Relaxed structures from a DFT study of Ta on Au's site in Au (Fm-3m)

They can include metastable forms and reference structures, such as a clean host or a free molecule. Learned potentials proposed many of the starting structures, and made any amorphous part.

A periodic cell (Au215Ta), relaxed in r2SCAN:
216
Lattice="0 12.3734 12.3734 12.3734 0 12.3734 12.3734 12.3734 0" pbc="T T T"
Ta 0 0 0
Au 2.029 2.029 0
Au 4.115 4.115 0
Au 6.187 6.187 0
Au 8.259 8.259 0
Au 10.344 10.344 0
Au 2.029 0 2.029
Au 0 2.029 2.029
Au 12.373 10.344 2.029
Au 10.344 12.373 2.029
Au 4.123 2.062 2.062
Au 2.062 4.123 2.062
Au 6.186 4.126 2.062
Au 4.126 6.186 2.062
Au 8.247 6.188 2.062
Au 6.188 8.247 2.062
Au 10.312 8.251 2.062
Au 8.251 10.312 2.062
Au 4.115 0 4.115
Au 2.062 2.062 4.123
Au 6.186 2.062 4.126
Au 0 4.115 4.115
Au 4.125 4.125 4.125
Au 8.249 4.124 4.124
Au 2.062 6.186 4.126
Au 6.187 6.187 4.125
Au 10.311 6.188 4.126
Au 4.124 8.249 4.124
Au 8.248 8.248 4.125
Au 12.373 8.259 4.115
Au 6.188 10.311 4.126
Au 10.312 10.312 4.123
Au 14.435 10.312 4.123
Au 8.259 12.373 4.115
Au 10.312 14.435 4.123
Au 12.373 12.373 4.17
Au 6.187 0 6.187
Au 4.126 2.062 6.186
Au 8.247 2.062 6.188
Au 2.062 4.126 6.186
Au 6.187 4.125 6.187
Au 10.311 4.126 6.188
Au 0 6.187 6.187
Au 4.125 6.187 6.187
Au 8.249 6.187 6.187
Au 12.373 6.187 6.187
Au 2.062 8.247 6.188
Au 6.187 8.249 6.187
Au 10.311 8.247 6.186
Au 4.126 10.311 6.188
Au 8.247 10.311 6.186
Au 12.373 10.304 6.192
Au 6.187 12.373 6.187
Au 10.304 12.373 6.192
Au 14.443 12.373 6.192
Au 12.373 14.443 6.192
Au 6.188 2.062 8.247
Au 4.124 4.124 8.249
Au 8.248 4.125 8.248
Au 2.062 6.188 8.247
Au 6.187 6.187 8.249
Au 10.311 6.186 8.247
Au 4.125 8.248 8.248
Au 8.249 8.249 8.249
Au 12.373 8.249 8.249
Au 16.498 8.249 8.249
Au 6.186 10.311 8.247
Au 8.249 12.373 8.249
Au 12.373 12.373 8.248
Au 16.498 12.373 8.249
Au 8.249 16.498 8.249
Au 12.373 16.498 8.249
Au 8.259 0 8.259
Au 10.312 2.062 8.251
Au 12.373 4.115 8.259
Au 0 8.259 8.259
Au 2.062 10.312 8.251
Au 10.311 10.311 8.25
Au 14.436 10.311 8.25
Au 4.115 12.373 8.259
Au 10.311 14.436 8.25
Au 14.436 14.436 8.25
Au 10.344 0 10.344
Au 12.373 2.029 10.344
Au 8.251 2.062 10.312
Au 6.188 4.126 10.311
Au 10.312 4.123 10.312
Au 14.435 4.123 10.312
Au 4.126 6.188 10.311
Au 8.247 6.186 10.311
Au 12.373 6.192 10.304
Au 6.186 8.247 10.311
Au 2.062 8.251 10.312
Au 10.311 8.25 10.311
Au 14.436 8.25 10.311
Au 0 10.344 10.344
Au 4.123 10.312 10.312
Au 8.25 10.311 10.311
Au 12.373 10.312 10.312
Au 16.497 10.311 10.311
Au 20.624 10.312 10.312
Au 2.029 12.373 10.344
Au 6.192 12.373 10.304
Au 10.312 12.373 10.312
Au 14.435 12.373 10.312
Au 18.555 12.373 10.304
Au 4.123 14.435 10.312
Au 8.25 14.436 10.311
Au 12.373 14.435 10.312
Au 16.497 14.436 10.311
Au 10.311 16.497 10.311
Au 14.436 16.497 10.311
Au 12.373 18.555 10.304
Au 10.312 20.624 10.312
Au 10.344 2.029 12.373
Au 8.259 4.115 12.373
Au 12.373 4.17 12.373
Au 6.187 6.187 12.373
Au 10.304 6.192 12.373
Au 14.443 6.192 12.373
Au 8.249 8.249 12.373
Au 12.373 8.248 12.373
Au 16.498 8.249 12.373
Au 4.115 8.259 12.373
Au 2.029 10.344 12.373
Au 6.192 10.304 12.373
Au 10.312 10.312 12.373
Au 14.435 10.312 12.373
Au 18.555 10.304 12.373
Au 4.17 12.373 12.373
Au 8.248 12.373 12.373
Au 12.373 12.373 12.373
Au 16.499 12.373 12.373
Au 20.577 12.373 12.373
Au 6.192 14.443 12.373
Au 10.312 14.435 12.373
Au 14.435 14.435 12.373
Au 18.555 14.443 12.373
Au 8.249 16.498 12.373
Au 12.373 16.499 12.373
Au 16.498 16.498 12.373
Au 10.304 18.555 12.373
Au 14.443 18.555 12.373
Au 12.373 20.577 12.373
Au 10.312 4.123 14.435
Au 12.373 6.192 14.443
Au 10.311 8.25 14.436
Au 14.436 8.25 14.436
Au 4.123 10.312 14.435
Au 8.25 10.311 14.436
Au 12.373 10.312 14.435
Au 16.497 10.311 14.436
Au 6.192 12.373 14.443
Au 10.312 12.373 14.435
Au 14.435 12.373 14.435
Au 18.555 12.373 14.443
Au 8.25 14.436 14.436
Au 12.373 14.435 14.435
Au 16.497 14.436 14.436
Au 20.624 14.435 14.435
Au 10.311 16.497 14.436
Au 14.436 16.497 14.436
Au 18.561 16.499 14.436
Au 12.373 18.555 14.443
Au 16.499 18.561 14.436
Au 20.621 18.559 14.436
Au 14.435 20.624 14.435
Au 18.559 20.621 14.436
Au 8.249 8.249 16.498
Au 12.373 8.249 16.498
Au 10.311 10.311 16.497
Au 14.436 10.311 16.497
Au 8.249 12.373 16.498
Au 12.373 12.373 16.499
Au 16.498 12.373 16.498
Au 10.311 14.436 16.497
Au 14.436 14.436 16.497
Au 18.561 14.436 16.499
Au 12.373 16.498 16.498
Au 16.498 16.498 16.498
Au 20.622 16.499 16.499
Au 14.436 18.561 16.499
Au 18.56 18.56 16.498
Au 22.685 18.559 16.499
Au 16.499 20.622 16.499
Au 18.559 22.685 16.499
Au 12.373 10.304 18.555
Au 10.304 12.373 18.555
Au 14.443 12.373 18.555
Au 12.373 14.443 18.555
Au 16.499 14.436 18.561
Au 20.621 14.436 18.559
Au 14.436 16.499 18.561
Au 18.56 16.498 18.56
Au 22.685 16.499 18.559
Au 16.498 18.56 18.56
Au 20.622 18.56 18.56
Au 14.436 20.621 18.559
Au 18.56 20.622 18.56
Au 22.685 20.621 18.561
Au 16.499 22.685 18.559
Au 20.621 22.685 18.561
Au 10.312 10.312 20.624
Au 12.373 12.373 20.577
Au 14.435 14.435 20.624
Au 18.559 14.436 20.621
Au 16.499 16.499 20.622
Au 14.436 18.559 20.621
Au 18.56 18.56 20.622
Au 22.685 18.561 20.621
Au 20.622 20.622 20.622
Au 18.561 22.685 20.621
Au 18.559 16.499 22.685
Au 16.499 18.559 22.685
Au 20.621 18.561 22.685
Au 18.561 20.621 22.685
